Relaxed structures from a DFT study of these cases:
- tricarbonyl(trimethylenemethane)ruthenium adsorbed on amorphous InGaZnO4 with 6.9 OH per nm²
- the reaction O-H* + Ru(tmm)(CO)3 → O-Ru(CO)3(tmm·H)* (Ru(tmm)(CO)3 = tricarbonyl(trimethylenemethane)ruthenium) on amorphous InGaZnO4 with 6.9 OH per nm²
- the reaction Ru(tmm)(CO)3 → Ru(tmm)(CO)2* + CO (Ru(tmm)(CO)3 = tricarbonyl(trimethylenemethane)ruthenium) on amorphous InGaZnO4 with 6.9 OH per nm²

They can include metastable forms and reference structures, such as a clean host or a free molecule. Learned potentials proposed many of the starting structures, and made any amorphous part.

A slab (C7Ga12H20In12O58RuZn12), relaxed in r2SCAN+rVV10 with the first 49 atoms held:
122
Lattice="10.829 0 0 0.3179 10.7511 0 0 0 32.5" pbc="T T F"
H 6.159 1.301 6.038
H 9.985 6.903 6
O 6.706 1.677 6.732
H 1.832 8.44 6.737
O 10.09 6.826 6.95
O 8.868 9.608 7.05
H 6.772 5.285 7.134
O 2.513 8.651 7.381
H 3.297 10.146 7.561
Zn 3.717 7.121 7.902
Zn 6.086 3.032 8.03
O 6.423 4.947 7.963
O 2.601 5.678 8.016
In 7.698 0.346 8.124
Zn 0.766 6.134 8.088
Ga 9.493 8.29 8.071
O 3.888 10.652 8.162
O 5.386 7.717 8.442
O 4.489 2.702 9.114
O 0.259 7.92 9.051
O 1.716 3.176 9.243
Zn 1.709 9.127 9.236
Ga 4.83 9.322 9.173
O 7.258 2.042 9.269
In 2.622 1.39 9.402
H 9.552 5.044 9.396
O 10.501 5.272 9.447
O 6.345 10.305 9.376
O 8.415 7.617 9.45
In 3.377 4.463 9.578
In 6.727 6.307 9.645
O 9.246 10.39 9.787
O 0.994 0.127 9.881
O 3.435 8.628 10.243
In 5.629 1.426 10.6
O 8.09 4.944 10.619
O 4.987 5.459 10.582
Ga 10.218 0.599 10.681
O 9.913 2.411 10.734
Zn 8.079 2.971 10.749
In 10.23 7.105 10.838
In 7.68 9.351 10.783
In 0.573 3.853 10.89
O 3.678 0.929 11.12
O 2.184 5.177 11.183
Zn 4.381 7.154 11.381
O 6.286 7.765 11.385
O 6.467 2.804 11.964
Zn 2.419 8.978 11.968
O 0.567 8.504 11.877
O 6.582 0.075 11.977
O 1.536 2.357 12.13
O 10.405 5.541 12.211
Zn 5.682 4.577 12.29
Ga 8.682 4.984 12.435
O 8.77 8.318 12.444
O 9.957 0.336 12.518
Ga 2.888 1.195 12.864
O 3.297 7.325 12.901
Ga 7.118 7.55 13.077
Ga 10.285 9.33 13.089
O 8.909 3.304 13.185
O 7.188 5.723 13.214
In 2.303 5.436 13.278
O 3.043 10.114 13.323
In 10.739 2.165 13.443
In 6.519 1.254 13.606
O 4.261 4.623 13.651
O 4.428 1.662 13.894
Zn 4.102 8.613 14.146
O 6.006 8.493 14.172
O 1.6 1.319 14.476
O 0.968 4.073 14.526
Ga 4.731 3.263 14.758
O 10.817 9.605 14.827
O 1.356 6.586 14.85
O 6.595 2.962 14.969
Ga 8.404 3.361 14.992
O 7.378 0.059 15.119
Zn 1.889 10.271 15.16
H 1.876 7.278 15.307
O 9.727 2.103 15.417
O 9.12 4.948 15.521
O 8.359 7.974 15.528
Ga 6.974 9.189 15.591
Zn 9.199 0.314 15.762
Ga 0.207 5.367 15.751
O 2.949 8.719 15.753
In 1.518 2.585 16.08
O 3.632 3.219 16.282
Zn 10.251 8.466 16.31
Ga 8.478 6.397 16.49
H 3.512 8.809 16.533
H 3.674 4.016 16.825
O 10.293 6.685 16.943
O 5.827 9.008 16.992
O 1.34 0.734 17.09
O 0.95 4.282 17.186
H 7.299 1.799 17.307
O 9.868 10.067 17.39
H 7.314 3.649 17.451
O 7.073 6.007 17.534
H 6.509 6.789 17.614
H 5.884 9.706 17.649
H 10.684 10.472 17.723
H 2.017 0.574 17.756
C 7.394 2.68 17.931
H 0.459 4.305 18.013
O 4.115 0.521 18.705
O 4.326 4.96 18.816
C 4.85 1.311 19.106
C 8.085 2.593 19.181
C 4.987 4.103 19.196
H 7.9 0.436 19.277
H 7.95 4.734 19.506
Ru 6.073 2.623 19.725
C 7.928 1.347 19.864
C 7.993 3.766 19.992
H 8.311 1.253 20.874
H 8.379 3.733 21.004
C 5.581 2.567 21.578
O 5.324 2.535 22.692

A slab (C7Ga12H20In12O58RuZn12), relaxed in r2SCAN+rVV10 with the first 49 atoms held:
122
Lattice="10.829 0 0 0.3179 10.7511 0 0 0 32.5" pbc="T T F"
H 6.159 1.301 6.038
H 9.985 6.903 6
O 6.706 1.677 6.732
H 1.832 8.44 6.737
O 10.09 6.826 6.95
O 8.868 9.608 7.05
H 6.772 5.285 7.134
O 2.513 8.651 7.381
H 3.297 10.146 7.561
Zn 3.717 7.121 7.902
Zn 6.086 3.032 8.03
O 6.423 4.947 7.963
O 2.601 5.678 8.016
In 7.698 0.346 8.124
Zn 0.766 6.134 8.088
Ga 9.493 8.29 8.071
O 3.888 10.652 8.162
O 5.386 7.717 8.442
O 4.489 2.702 9.114
O 0.259 7.92 9.051
O 1.716 3.176 9.243
Zn 1.709 9.127 9.236
Ga 4.83 9.322 9.173
O 7.258 2.042 9.269
In 2.622 1.39 9.402
H 9.552 5.044 9.396
O 10.501 5.272 9.447
O 6.345 10.305 9.376
O 8.415 7.617 9.45
In 3.377 4.463 9.578
In 6.727 6.307 9.645
O 9.246 10.39 9.787
O 0.994 0.127 9.881
O 3.435 8.628 10.243
In 5.629 1.426 10.6
O 8.09 4.944 10.619
O 4.987 5.459 10.582
Ga 10.218 0.599 10.681
O 9.913 2.411 10.734
Zn 8.079 2.971 10.749
In 10.23 7.105 10.838
In 7.68 9.351 10.783
In 0.573 3.853 10.89
O 3.678 0.929 11.12
O 2.184 5.177 11.183
Zn 4.381 7.154 11.381
O 6.286 7.765 11.385
O 6.467 2.804 11.964
Zn 2.419 8.978 11.968
O 0.566 8.505 11.877
O 6.584 0.076 11.969
O 1.537 2.359 12.119
O 10.402 5.539 12.213
Zn 5.676 4.577 12.29
Ga 8.68 4.98 12.434
O 8.77 8.319 12.439
O 9.961 0.345 12.523
Ga 2.89 1.191 12.862
O 3.294 7.318 12.9
Ga 7.121 7.544 13.084
Ga 10.281 9.337 13.078
O 8.91 3.304 13.199
O 7.186 5.715 13.215
In 2.297 5.432 13.278
O 3.047 10.108 13.325
In 10.754 2.181 13.45
In 6.53 1.256 13.595
O 4.255 4.611 13.652
O 4.444 1.651 13.878
Zn 4.098 8.607 14.149
O 6 8.475 14.186
O 1.631 1.339 14.458
O 0.958 4.062 14.531
Ga 4.721 3.246 14.753
O 1.339 6.58 14.845
O 10.82 9.62 14.819
O 7.417 0.02 15.049
O 6.591 2.943 15.004
Ga 8.396 3.358 15.001
Zn 1.906 10.296 15.189
H 1.875 7.266 15.297
O 9.721 2.098 15.439
O 8.377 7.921 15.465
O 9.112 4.921 15.582
Ga 7.014 9.166 15.571
Zn 9.223 0.285 15.702
O 2.924 8.691 15.738
Ga 0.209 5.348 15.765
In 1.504 2.563 16.1
Zn 10.291 8.418 16.231
O 3.627 3.157 16.274
Ga 8.488 6.394 16.522
H 3.42 8.773 16.562
H 3.731 3.889 16.895
O 10.312 6.683 16.945
O 1.43 0.676 17.023
O 5.987 9.032 17.065
H 6.327 1.706 17.154
O 0.946 4.266 17.2
O 9.976 10.046 17.343
H 0.643 0.419 17.524
H 8.12 1.663 17.549
O 7.11 6.134 17.628
H 6.579 6.943 17.663
H 6.063 9.781 17.663
C 7.098 1.602 17.907
H 0.427 4.299 18.011
H 9.313 9.978 18.037
O 4.641 4.691 18.618
H 4.689 1.077 18.909
C 5.484 4.037 19.035
C 6.843 0.856 19.102
O 9.304 4.459 19.189
C 8.327 3.91 19.432
C 5.51 0.98 19.612
H 8.917 0.927 19.743
Ru 6.785 2.83 19.74
C 7.886 0.9 20.079
H 5.273 0.534 20.569
H 7.713 0.458 21.052
C 6.493 3.264 21.584
O 6.326 3.48 22.694

A slab (C7Ga12H20In12O58RuZn12), relaxed in r2SCAN+rVV10 with the first 49 atoms held:
122
Lattice="10.829 0 0 0.3179 10.7511 0 0 0 32.5" pbc="T T F"
H 6.159 1.301 6.038
H 9.985 6.903 6
O 6.706 1.677 6.732
H 1.832 8.44 6.737
O 10.09 6.826 6.95
O 8.868 9.608 7.05
H 6.772 5.285 7.134
O 2.513 8.651 7.381
H 3.297 10.146 7.561
Zn 3.717 7.121 7.902
Zn 6.086 3.032 8.03
O 6.423 4.947 7.963
O 2.601 5.678 8.016
In 7.698 0.346 8.124
Zn 0.766 6.134 8.088
Ga 9.493 8.29 8.071
O 3.888 10.652 8.162
O 5.386 7.717 8.442
O 4.489 2.702 9.114
O 0.259 7.92 9.051
O 1.716 3.176 9.243
Zn 1.709 9.127 9.236
Ga 4.83 9.322 9.173
O 7.258 2.042 9.269
In 2.622 1.39 9.402
H 9.552 5.044 9.396
O 10.501 5.272 9.447
O 6.345 10.305 9.376
O 8.415 7.617 9.45
In 3.377 4.463 9.578
In 6.727 6.307 9.645
O 9.246 10.39 9.787
O 0.994 0.127 9.881
O 3.435 8.628 10.243
In 5.629 1.426 10.6
O 8.09 4.944 10.619
O 4.987 5.459 10.582
Ga 10.218 0.599 10.681
O 9.913 2.411 10.734
Zn 8.079 2.971 10.749
In 10.23 7.105 10.838
In 7.68 9.351 10.783
In 0.573 3.853 10.89
O 3.678 0.929 11.12
O 2.184 5.177 11.183
Zn 4.381 7.154 11.381
O 6.286 7.765 11.385
O 6.467 2.804 11.964
Zn 2.419 8.978 11.968
O 0.566 8.511 11.884
O 6.557 0.07 11.968
O 1.528 2.355 12.228
O 10.407 5.526 12.207
Zn 5.679 4.588 12.279
Ga 8.68 4.973 12.439
O 8.773 8.319 12.379
O 10.003 0.355 12.525
Ga 2.916 1.234 12.827
O 3.276 7.355 12.899
Ga 10.231 9.345 13.046
O 8.902 3.27 13.157
O 7.169 5.71 13.192
Ga 7.155 7.555 13.163
In 2.267 5.466 13.269
O 3.008 10.167 13.31
In 10.749 2.17 13.547
In 6.485 1.261 13.589
O 4.243 4.69 13.643
O 4.413 1.78 13.787
O 5.947 8.521 14.207
Zn 4.072 8.611 14.17
O 0.99 4.084 14.538
O 1.542 1.308 14.741
Ga 4.733 3.336 14.737
O 1.164 6.657 14.723
O 10.744 9.631 14.8
O 7.476 0.024 14.948
Zn 1.81 10.188 14.917
O 6.558 2.932 15.012
Ga 8.346 3.348 14.951
O 8.29 7.829 15.094
H 1.725 7.31 15.2
O 9.087 4.95 15.366
O 9.66 2.139 15.456
Ga 7.062 9.202 15.52
Ga 10.945 5.4 15.689
O 2.745 8.643 15.668
Zn 9.188 0.361 15.794
O 4.988 10.701 15.843
Zn 10.173 8.395 16.125
In 1.603 2.757 16.17
O 3.681 3.294 16.276
Ga 8.333 6.374 16.278
H 3.039 8.689 16.584
C 4.244 0.174 16.907
O 10.105 6.699 16.866
H 4.074 2.843 17.043
O 0.905 4.463 17.161
O 6.886 5.894 17.193
O 6.955 8.97 17.327
O 9.666 9.928 17.324
H 6.486 6.681 17.583
O 0.967 1.402 17.693
H 8.797 9.708 17.707
H 6.36 9.564 17.803
H 0.435 4.507 17.998
C 1.606 0.439 18.222
H 11.062 10.244 18.234
O 1.18 10.146 18.55
Ru 3.636 0.326 18.652
H 4.79 3.062 18.756
C 3.861 9.217 18.924
O 3.834 8.08 19.093
H 6.334 1.22 19.239
C 3.994 2.5 19.24
H 3.096 3.071 19.454
C 5.552 0.737 19.814
C 4.411 1.508 20.19
H 6.181 10.669 20.451
C 3.352 0.802 20.833
H 2.427 1.325 21.041
H 3.912 10.728 21.491

A slab (C7Ga12H20In12O58RuZn12), relaxed in r2SCAN+rVV10 with the first 49 atoms held:
122
Lattice="10.829 0 0 0.3179 10.7511 0 0 0 32.5" pbc="T T F"
H 6.159 1.301 6.038
H 9.985 6.903 6
O 6.706 1.677 6.732
H 1.832 8.44 6.737
O 10.09 6.826 6.95
O 8.868 9.608 7.05
H 6.772 5.285 7.134
O 2.513 8.651 7.381
H 3.297 10.146 7.561
Zn 3.717 7.121 7.902
Zn 6.086 3.032 8.03
O 6.423 4.947 7.963
O 2.601 5.678 8.016
In 7.698 0.346 8.124
Zn 0.766 6.134 8.088
Ga 9.493 8.29 8.071
O 3.888 10.652 8.162
O 5.386 7.717 8.442
O 4.489 2.702 9.114
O 0.259 7.92 9.051
O 1.716 3.176 9.243
Zn 1.709 9.127 9.236
Ga 4.83 9.322 9.173
O 7.258 2.042 9.269
In 2.622 1.39 9.402
H 9.552 5.044 9.396
O 10.501 5.272 9.447
O 6.345 10.305 9.376
O 8.415 7.617 9.45
In 3.377 4.463 9.578
In 6.727 6.307 9.645
O 9.246 10.39 9.787
O 0.994 0.127 9.881
O 3.435 8.628 10.243
In 5.629 1.426 10.6
O 8.09 4.944 10.619
O 4.987 5.459 10.582
Ga 10.218 0.599 10.681
O 9.913 2.411 10.734
Zn 8.079 2.971 10.749
In 10.23 7.105 10.838
In 7.68 9.351 10.783
In 0.573 3.853 10.89
O 3.678 0.929 11.12
O 2.184 5.177 11.183
Zn 4.381 7.154 11.381
O 6.286 7.765 11.385
O 6.467 2.804 11.964
Zn 2.419 8.978 11.968
O 0.569 8.499 11.882
O 6.591 0.079 11.974
O 1.537 2.356 12.112
O 10.4 5.537 12.213
Zn 5.677 4.578 12.29
Ga 8.678 4.976 12.439
O 8.774 8.321 12.429
O 9.963 0.34 12.521
Ga 2.89 1.193 12.861
O 3.292 7.318 12.901
Ga 7.128 7.549 13.088
Ga 10.282 9.334 13.077
O 8.905 3.292 13.189
O 7.183 5.72 13.213
In 2.295 5.435 13.277
O 3.039 10.111 13.326
In 10.752 2.177 13.438
In 6.523 1.257 13.6
O 4.254 4.615 13.652
O 4.437 1.654 13.883
Zn 4.092 8.61 14.146
O 5.993 8.506 14.162
O 1.631 1.343 14.455
O 0.961 4.072 14.52
Ga 4.721 3.25 14.754
O 1.325 6.595 14.847
O 10.811 9.624 14.824
O 6.59 2.947 14.993
Ga 8.398 3.342 14.996
O 7.396 0.052 15.102
Zn 1.902 10.297 15.181
H 1.867 7.274 15.304
O 9.737 2.094 15.423
O 8.367 7.922 15.379
O 9.111 4.934 15.503
Ga 7.008 9.174 15.553
Zn 9.226 0.293 15.715
Ga 0.193 5.354 15.745
O 2.923 8.692 15.739
In 1.497 2.57 16.09
Zn 10.268 8.405 16.21
O 3.616 3.201 16.273
Ga 8.442 6.389 16.432
H 3.426 8.786 16.557
H 3.682 3.975 16.842
O 10.252 6.672 16.933
O 1.434 0.675 17
O 5.985 8.942 17.039
O 0.945 4.282 17.187
O 9.901 10.011 17.346
H 7.746 2.138 17.356
O 6.997 6.146 17.462
H 6.505 6.984 17.489
H 0.704 0.424 17.58
H 7.046 3.81 17.725
H 6.153 9.563 17.753
C 7.75 3.026 17.98
H 0.395 4.261 17.978
H 9.22 9.9 18.016
H 9.789 1.383 18.516
C 8.942 3.376 18.694
C 9.73 2.267 19.141
H 8.109 5.249 19.391
C 8.789 4.442 19.635
O 7.223 10.39 19.584
H 10.572 2.448 19.8
C 7.187 0.718 19.867
Ru 7.741 2.51 20.147
H 9.613 4.672 20.301
C 6.017 3.265 20.513
O 4.986 3.729 20.674
C 8.332 2.351 21.968
O 8.715 2.262 23.041

A slab (C7Ga12H20In12O58RuZn12), relaxed in r2SCAN+rVV10 with the first 49 atoms held:
122
Lattice="10.829 0 0 0.3179 10.7511 0 0 0 32.5" pbc="T T F"
H 6.159 1.301 6.038
H 9.985 6.903 6
O 6.706 1.677 6.732
H 1.832 8.44 6.737
O 10.09 6.826 6.95
O 8.868 9.608 7.05
H 6.772 5.285 7.134
O 2.513 8.651 7.381
H 3.297 10.146 7.561
Zn 3.717 7.121 7.902
Zn 6.086 3.032 8.03
O 6.423 4.947 7.963
O 2.601 5.678 8.016
In 7.698 0.346 8.124
Zn 0.766 6.134 8.088
Ga 9.493 8.29 8.071
O 3.888 10.652 8.162
O 5.386 7.717 8.442
O 4.489 2.702 9.114
O 0.259 7.92 9.051
O 1.716 3.176 9.243
Zn 1.709 9.127 9.236
Ga 4.83 9.322 9.173
O 7.258 2.042 9.269
In 2.622 1.39 9.402
H 9.552 5.044 9.396
O 10.501 5.272 9.447
O 6.345 10.305 9.376
O 8.415 7.617 9.45
In 3.377 4.463 9.578
In 6.727 6.307 9.645
O 9.246 10.39 9.787
O 0.994 0.127 9.881
O 3.435 8.628 10.243
In 5.629 1.426 10.6
O 8.09 4.944 10.619
O 4.987 5.459 10.582
Ga 10.218 0.599 10.681
O 9.913 2.411 10.734
Zn 8.079 2.971 10.749
In 10.23 7.105 10.838
In 7.68 9.351 10.783
In 0.573 3.853 10.89
O 3.678 0.929 11.12
O 2.184 5.177 11.183
Zn 4.381 7.154 11.381
O 6.286 7.765 11.385
O 6.467 2.804 11.964
Zn 2.419 8.978 11.968
O 0.569 8.503 11.88
O 6.581 0.076 11.969
O 1.54 2.356 12.111
O 10.395 5.535 12.214
Zn 5.671 4.578 12.296
Ga 8.673 4.975 12.435
O 8.773 8.322 12.42
O 9.965 0.346 12.52
Ga 2.894 1.193 12.862
O 3.298 7.315 12.904
Ga 7.133 7.548 13.098
Ga 10.274 9.339 13.072
O 8.902 3.291 13.193
O 7.178 5.716 13.212
In 2.305 5.425 13.274
O 3.048 10.107 13.328
In 10.756 2.179 13.441
In 6.53 1.267 13.588
O 4.258 4.605 13.669
O 4.444 1.653 13.882
Zn 4.099 8.607 14.146
O 5.999 8.504 14.19
O 1.637 1.343 14.451
O 0.964 4.057 14.513
Ga 4.72 3.239 14.777
O 1.31 6.577 14.815
O 10.813 9.627 14.812
O 7.455 0.052 15.029
O 6.587 2.936 15.024
Ga 8.388 3.332 14.995
H 1.835 7.287 15.249
Zn 1.886 10.292 15.164
O 8.39 7.886 15.309
O 9.742 2.111 15.44
O 9.09 4.917 15.534
Ga 7.087 9.185 15.524
Zn 9.248 0.314 15.747
Ga 0.174 5.337 15.711
O 2.876 8.663 15.706
In 1.503 2.554 16.099
Zn 10.286 8.404 16.191
O 3.617 3.157 16.291
Ga 8.465 6.4 16.435
H 3.266 8.648 16.586
O 10.283 6.673 16.911
O 1.405 0.647 16.971
H 3.756 3.85 16.956
H 2.899 5.838 17.021
O 0.866 4.251 17.164
H 4.705 6.231 17.164
O 6.334 9.048 17.174
O 9.871 9.978 17.335
O 7.062 6.278 17.531
H 6.014 9.875 17.543
H 0.732 0.42 17.623
C 3.733 6.149 17.64
H 6.705 7.179 17.602
H 0.333 4.228 17.964
H 9.146 9.868 17.957
H 1.356 6.378 18.812
C 3.435 6.993 18.761
H 5.523 7.397 19.218
O 6.502 3.724 19.284
O 2.07 2.676 19.38
C 2.746 3.603 19.447
C 5.516 4.279 19.428
C 2.197 6.703 19.415
C 4.53 7.287 19.628
Ru 3.819 5.158 19.666
H 1.957 7.233 20.329
H 4.327 7.817 20.55
C 3.785 5.072 21.573
O 3.762 5.066 22.716

A slab (C7Ga12H20In12O58RuZn12), relaxed in r2SCAN+rVV10 with the first 49 atoms held:
122
Lattice="10.829 0 0 0.3179 10.7511 0 0 0 32.5" pbc="T T F"
H 6.159 1.301 6.038
H 9.985 6.903 6
O 6.706 1.677 6.732
H 1.832 8.44 6.737
O 10.09 6.826 6.95
O 8.868 9.608 7.05
H 6.772 5.285 7.134
O 2.513 8.651 7.381
H 3.297 10.146 7.561
Zn 3.717 7.121 7.902
Zn 6.086 3.032 8.03
O 6.423 4.947 7.963
O 2.601 5.678 8.016
In 7.698 0.346 8.124
Zn 0.766 6.134 8.088
Ga 9.493 8.29 8.071
O 3.888 10.652 8.162
O 5.386 7.717 8.442
O 4.489 2.702 9.114
O 0.259 7.92 9.051
O 1.716 3.176 9.243
Zn 1.709 9.127 9.236
Ga 4.83 9.322 9.173
O 7.258 2.042 9.269
In 2.622 1.39 9.402
H 9.552 5.044 9.396
O 10.501 5.272 9.447
O 6.345 10.305 9.376
O 8.415 7.617 9.45
In 3.377 4.463 9.578
In 6.727 6.307 9.645
O 9.246 10.39 9.787
O 0.994 0.127 9.881
O 3.435 8.628 10.243
In 5.629 1.426 10.6
O 8.09 4.944 10.619
O 4.987 5.459 10.582
Ga 10.218 0.599 10.681
O 9.913 2.411 10.734
Zn 8.079 2.971 10.749
In 10.23 7.105 10.838
In 7.68 9.351 10.783
In 0.573 3.853 10.89
O 3.678 0.929 11.12
O 2.184 5.177 11.183
Zn 4.381 7.154 11.381
O 6.286 7.765 11.385
O 6.467 2.804 11.964
Zn 2.419 8.978 11.968
O 0.566 8.506 11.877
O 6.584 0.076 11.969
O 1.537 2.359 12.119
O 10.402 5.539 12.213
Zn 5.676 4.578 12.29
Ga 8.68 4.98 12.434
O 8.77 8.319 12.439
O 9.961 0.346 12.522
Ga 2.89 1.191 12.862
O 3.293 7.318 12.9
Ga 7.122 7.543 13.084
Ga 10.281 9.338 13.077
O 8.91 3.304 13.199
O 7.186 5.715 13.215
In 2.296 5.432 13.278
O 3.047 10.108 13.326
In 10.754 2.181 13.45
In 6.529 1.255 13.596
O 4.255 4.612 13.652
O 4.443 1.652 13.878
Zn 4.097 8.606 14.149
O 5.999 8.475 14.186
O 1.63 1.338 14.458
O 0.957 4.061 14.531
Ga 4.721 3.247 14.753
O 1.338 6.579 14.845
O 10.82 9.619 14.818
O 7.418 0.019 15.048
O 6.591 2.942 15.005
Ga 8.395 3.357 15.001
Zn 1.906 10.295 15.188
H 1.874 7.266 15.297
O 9.72 2.097 15.439
O 8.375 7.919 15.462
O 9.111 4.92 15.583
Ga 7.014 9.165 15.57
Zn 9.224 0.284 15.701
O 2.922 8.689 15.738
Ga 0.208 5.347 15.765
In 1.504 2.563 16.099
Zn 10.29 8.417 16.228
O 3.626 3.158 16.273
Ga 8.486 6.393 16.522
H 3.416 8.769 16.562
H 3.729 3.89 16.895
O 10.31 6.683 16.944
O 1.431 0.676 17.023
O 5.987 9.032 17.065
H 6.265 1.687 17.176
O 0.946 4.265 17.199
O 9.974 10.044 17.341
H 0.643 0.42 17.524
H 8.067 1.652 17.521
O 7.106 6.134 17.626
H 6.575 6.944 17.659
H 6.06 9.785 17.659
C 7.055 1.589 17.908
H 0.424 4.296 18.008
H 9.312 9.975 18.035
O 4.631 4.686 18.63
H 4.675 1.057 18.971
C 5.473 4.03 19.048
C 6.833 0.848 19.112
O 9.295 4.451 19.152
C 8.32 3.905 19.407
H 8.922 0.935 19.704
C 5.513 0.97 19.654
Ru 6.783 2.826 19.742
C 7.9 0.904 20.064
H 5.301 0.527 20.619
H 7.752 0.465 21.043
C 6.523 3.276 21.587
O 6.373 3.506 22.697

A slab (Ga12H14In12O55Zn12), relaxed in r2SCAN+rVV10 with the first 49 atoms held:
105
Lattice="10.829 0 0 0.3179 10.7511 0 0 0 32.5" pbc="T T F"
H 6.159 1.301 6.038
H 9.985 6.903 6
O 6.706 1.677 6.732
H 1.832 8.44 6.737
O 10.09 6.826 6.95
O 8.868 9.608 7.05
H 6.772 5.285 7.134
O 2.513 8.651 7.381
H 3.297 10.146 7.561
Zn 3.717 7.121 7.902
Zn 6.086 3.032 8.03
O 6.423 4.947 7.963
O 2.601 5.678 8.016
In 7.698 0.346 8.124
Zn 0.766 6.134 8.088
Ga 9.493 8.29 8.071
O 3.888 10.652 8.162
O 5.386 7.717 8.442
O 4.489 2.702 9.114
O 0.259 7.92 9.051
O 1.716 3.176 9.243
Zn 1.709 9.127 9.236
Ga 4.83 9.322 9.173
O 7.258 2.042 9.269
In 2.622 1.39 9.402
H 9.552 5.044 9.396
O 10.501 5.272 9.447
O 6.345 10.305 9.376
O 8.415 7.617 9.45
In 3.377 4.463 9.578
In 6.727 6.307 9.645
O 9.246 10.39 9.787
O 0.994 0.127 9.881
O 3.435 8.628 10.243
In 5.629 1.426 10.6
O 8.09 4.944 10.619
O 4.987 5.459 10.582
Ga 10.218 0.599 10.681
O 9.913 2.411 10.734
Zn 8.079 2.971 10.749
In 10.23 7.105 10.838
In 7.68 9.351 10.783
In 0.573 3.853 10.89
O 3.678 0.929 11.12
O 2.184 5.177 11.183
Zn 4.381 7.154 11.381
O 6.286 7.765 11.385
O 6.467 2.804 11.964
Zn 2.419 8.978 11.968
O 0.566 8.505 11.875
O 6.58 0.076 11.972
O 1.537 2.36 12.135
O 10.404 5.538 12.211
Zn 5.681 4.579 12.289
Ga 8.682 4.981 12.436
O 8.77 8.317 12.441
O 9.959 0.337 12.518
Ga 2.893 1.198 12.863
O 3.297 7.324 12.901
Ga 7.12 7.548 13.08
Ga 10.282 9.33 13.088
O 8.904 3.299 13.188
O 7.188 5.721 13.214
In 2.308 5.433 13.278
O 3.044 10.117 13.319
In 10.737 2.165 13.445
In 6.532 1.257 13.601
O 4.266 4.618 13.655
O 4.436 1.661 13.889
Zn 4.105 8.615 14.139
O 6.005 8.487 14.18
O 1.6 1.32 14.481
O 0.967 4.077 14.523
Ga 4.743 3.256 14.76
O 10.83 9.6 14.821
O 1.361 6.588 14.851
O 6.602 2.944 15.005
Ga 8.402 3.363 14.996
O 7.423 0.038 15.061
Zn 1.893 10.265 15.142
H 1.882 7.277 15.311
O 9.732 2.114 15.43
O 9.121 4.946 15.523
O 8.367 7.964 15.506
Ga 6.995 9.193 15.575
Ga 0.204 5.374 15.748
Zn 9.211 0.319 15.762
O 2.969 8.732 15.759
In 1.518 2.597 16.075
O 3.638 3.207 16.279
Zn 10.246 8.461 16.297
Ga 8.467 6.392 16.491
H 3.544 8.85 16.527
H 3.712 3.986 16.844
O 10.288 6.684 16.94
O 5.865 9.104 17.001
O 1.339 0.758 17.102
O 0.968 4.301 17.185
O 9.875 10.059 17.378
O 7.037 6.031 17.498
H 6.518 6.839 17.606
H 6.101 9.723 17.697
H 10.69 10.458 17.718
H 1.97 0.614 17.814
H 0.471 4.327 18.007

A slab (C7Ga12H20In12O58RuZn12), relaxed in r2SCAN+rVV10 with the first 49 atoms held:
122
Lattice="10.829 0 0 0.3179 10.7511 0 0 0 32.5" pbc="T T F"
H 6.159 1.301 6.038
H 9.985 6.903 6
O 6.706 1.677 6.732
H 1.832 8.44 6.737
O 10.09 6.826 6.95
O 8.868 9.608 7.05
H 6.772 5.285 7.134
O 2.513 8.651 7.381
H 3.297 10.146 7.561
Zn 3.717 7.121 7.902
Zn 6.086 3.032 8.03
O 6.423 4.947 7.963
O 2.601 5.678 8.016
In 7.698 0.346 8.124
Zn 0.766 6.134 8.088
Ga 9.493 8.29 8.071
O 3.888 10.652 8.162
O 5.386 7.717 8.442
O 4.489 2.702 9.114
O 0.259 7.92 9.051
O 1.716 3.176 9.243
Zn 1.709 9.127 9.236
Ga 4.83 9.322 9.173
O 7.258 2.042 9.269
In 2.622 1.39 9.402
H 9.552 5.044 9.396
O 10.501 5.272 9.447
O 6.345 10.305 9.376
O 8.415 7.617 9.45
In 3.377 4.463 9.578
In 6.727 6.307 9.645
O 9.246 10.39 9.787
O 0.994 0.127 9.881
O 3.435 8.628 10.243
In 5.629 1.426 10.6
O 8.09 4.944 10.619
O 4.987 5.459 10.582
Ga 10.218 0.599 10.681
O 9.913 2.411 10.734
Zn 8.079 2.971 10.749
In 10.23 7.105 10.838
In 7.68 9.351 10.783
In 0.573 3.853 10.89
O 3.678 0.929 11.12
O 2.184 5.177 11.183
Zn 4.381 7.154 11.381
O 6.286 7.765 11.385
O 6.467 2.804 11.964
Zn 2.419 8.978 11.968
O 0.567 8.502 11.881
O 6.584 0.074 11.972
O 1.542 2.35 12.112
O 10.404 5.546 12.212
Zn 5.682 4.579 12.282
Ga 8.684 4.984 12.434
O 8.767 8.324 12.441
O 9.964 0.349 12.523
Ga 2.894 1.191 12.865
O 3.286 7.315 12.899
Ga 7.12 7.544 13.082
Ga 10.279 9.343 13.071
O 8.905 3.304 13.181
O 7.188 5.718 13.216
In 2.295 5.418 13.287
O 3.045 10.108 13.327
In 10.764 2.191 13.451
In 6.54 1.252 13.598
O 4.264 4.608 13.64
O 4.451 1.637 13.885
Zn 4.097 8.603 14.14
O 5.999 8.467 14.196
O 1.645 1.347 14.47
O 0.922 4.047 14.498
Ga 4.735 3.24 14.738
O 10.824 9.61 14.814
O 6.598 2.931 15.008
Ga 8.399 3.349 14.982
O 1.468 6.476 14.976
O 7.41 0.019 15.068
Zn 1.908 10.3 15.184
O 9.713 2.077 15.401
H 1.941 7.243 15.364
O 8.378 7.909 15.455
O 9.114 4.912 15.57
Ga 7.022 9.158 15.574
Zn 9.221 0.28 15.704
O 2.934 8.696 15.735
Ga 0.238 5.276 15.835
In 1.501 2.563 16.116
O 3.621 3.267 16.247
Zn 10.299 8.406 16.212
Ga 8.495 6.381 16.495
H 3.57 4.163 16.602
H 3.393 8.774 16.578
O 10.318 6.678 16.944
O 1.439 0.646 17.023
O 6.1 9.048 17.137
O 0.854 4.162 17.243
O 9.965 10.031 17.341
H 0.653 0.372 17.516
H 5.939 9.905 17.541
O 7.197 6.114 17.698
H 8.995 3.775 17.769
H 6.689 6.931 17.798
H 9.849 2.227 17.936
H 9.284 9.939 18.013
C 9.32 3.012 18.472
O 1.92 7.588 18.458
C 1.645 6.502 18.665
H 8.424 2.574 18.926
C 3.059 3.951 19.152
Ru 1.289 4.689 19.239
O 4.103 3.514 19.299
H 9.24 5.529 19.348
C 10.121 3.591 19.59
H 0.554 1.861 19.723
C 9.939 4.944 19.936
C 0.348 2.836 20.153
C 1.676 5.211 20.984
H 10.074 5.273 20.959
H 0.601 2.934 21.202
O 1.919 5.544 22.053
